Relaxed surfaces of SmNiH3 (Cmcm)

Miller indices refer to the conventional cell with roughly a = 3.8 Å, b = 11.2 Å, c = 4.6 Å. A slab's termination, or an adsorbate's site, needn't be the most stable one. Unless it was free, the lattice is the bulk crystal's, which may come from another functional.

A (010) slab (12 H, 4 Ni and 4 Sm atoms, net moment 3.2 μB), relaxed in r2SCAN:
20
Lattice="3.783 0 0 0 4.617 0 0 0 25.2544" pbc="T T F"
H 0 0.024 7.694
H 0 2.284 7.694
Sm 1.892 3.463 8.361
Ni 0 1.154 8.835
H 1.892 1.154 8.936
H 1.892 3.463 10.626
Ni 0 3.463 10.686
Sm 1.892 1.154 11.304
H 0 2.345 11.853
H 0 4.581 11.853
H 1.892 0.037 13.401
H 1.892 2.272 13.401
Sm 0 3.463 13.95
H 0 1.154 14.628
Ni 1.892 1.154 14.568
H 0 3.463 16.318
Ni 1.892 3.463 16.419
Sm 0 1.154 16.893
H 1.892 2.333 17.56
H 1.892 4.593 17.56

A (001) slab (18 H, 6 Ni and 6 Sm atoms, net moment 4.4 μB), relaxed in r2SCAN:
30
Lattice="3.783 0 0 -1.8915 5.6778 0 0 0 29.389" pbc="T T F"
H 1.892 0.419 7.956
H 1.892 4.742 8.945
Sm 0 1.36 9.025
Ni 0 4.907 9.069
H 0 3.545 9.921
H 1.892 2.04 10.097
Ni 1.892 0.899 11.25
Sm 1.892 4.127 11.207
H 0 0.819 11.257
H 1.892 2.051 12.353
H 0 3.623 12.419
Ni 0 4.785 13.538
H 1.892 4.847 13.529
Sm 0 1.517 13.555
H 1.892 2.061 14.736
H 0 3.617 14.653
Sm 1.892 4.161 15.834
H 0 0.831 15.86
Ni 1.892 0.893 15.851
H 1.892 2.055 16.971
H 0 3.627 17.036
Ni 0 4.779 18.139
H 1.892 4.859 18.132
Sm 0 1.55 18.182
H 0 3.638 19.292
H 1.892 2.133 19.468
Ni 1.892 0.771 20.32
H 0 0.935 20.445
Sm 1.892 4.318 20.364
H 0 5.259 21.433

A (131) slab (30 H, 10 Ni and 10 Sm atoms, net moment 6.1 μB), relaxed in r2SCAN with the first 16 atoms held:
50
Lattice="5.969 0 0 -2.3725 7.1766 0 0 0 27.199" pbc="T T F"
Sm 3.29 2.54 11.631
H 5.076 1.108 12.374
H 2.428 4.638 12.36
H 1.169 2.538 12.524
H -1.48 6.069 12.51
Sm 0.306 4.637 13.253
H 4.153 3.774 13.479
Ni 3.877 0.262 13.569
Ni 3.29 5.124 13.63
H 3.015 1.613 13.72
Sm 0.893 0.75 13.946
H 0.03 2.848 14.675
H 0.306 6.495 14.689
H 4.74 0.749 14.839
H 2.092 4.279 14.825
Sm 3.877 2.847 15.568
H -0.339 2.427 8.072
H 3.308 2.597 8.215
H 5.24 0.281 8.62
Sm 1.448 1.181 8.707
H 1.814 4.991 8.803
Ni 4.501 1.679 9.023
Ni 2.67 3.708 9.204
Sm -0.315 4.275 9.374
H -1.12 6.44 9.877
H 3.43 0.84 9.99
H 1.444 2.905 10.132
H 3.594 4.426 10.281
Sm 2.642 6.444 10.758
H 0.535 5.573 11.134
Ni 0.325 2.034 11.262
Ni -0.403 6.871 11.285
H -0.542 3.389 11.399
H 1.741 1.998 15.8
Ni 0.874 3.353 15.937
Ni -0.771 5.692 15.914
H -1.709 6.991 16.065
Sm 2.154 6.119 16.441
H 3.574 0.96 16.918
H -0.245 2.482 17.067
H 3.738 4.547 17.209
H -0.054 6.124 17.322
Sm 1.514 1.112 17.825
Ni 4.498 1.679 17.995
Ni 2.666 3.708 18.176
H 5.354 0.396 18.396
Sm -0.249 4.206 18.492
H 1.928 5.106 18.579
H 3.859 2.79 18.984
H 1.538 2.96 19.127

A (111) slab (24 H, 8 Ni and 8 Sm atoms, net moment 4.8 μB), relaxed in r2SCAN:
40
Lattice="5.969 0 0 1.1988 5.8633 0 0 0 25.7943" pbc="T T F"
H 5.525 2.504 7.531
H 2.481 4.264 7.957
H 4.448 5.582 7.96
Sm 3.344 1.984 8.342
Ni 6.232 1.454 8.51
Sm 6.353 4.511 8.928
Ni 3.337 5.142 9.037
H 1.331 2.434 9.196
H 4.179 3.818 9.458
H 5.067 0.907 9.609
H 2.297 4.968 10.281
H 3.062 1.936 10.551
Ni 3.915 0.654 11.03
H 6.008 3.533 10.957
Sm 0.907 1.291 11.175
Sm 3.866 3.848 11.768
H 4.754 1.635 11.999
Ni 6.777 4.449 12.017
H 1.743 3.18 12.322
H 2.731 0.264 12.372
H 5.611 4.139 13.423
H 0.63 1.223 13.473
H 3.587 2.768 13.795
Ni 2.763 5.817 13.777
Sm 4.475 0.554 14.026
Sm 1.465 3.112 14.619
H 2.333 0.87 14.838
Ni 4.427 3.749 14.764
H 5.28 2.467 15.244
H 1.274 5.298 15.514
H 3.274 3.496 16.186
H 4.162 0.585 16.336
H 1.042 1.969 16.599
Ni 6.203 5.124 16.758
Sm 3.187 5.755 16.866
Ni 2.109 2.949 17.284
Sm 4.997 2.418 17.452
H 5.86 0.139 17.838
H 5.092 4.684 17.834
H 2.816 1.899 18.263
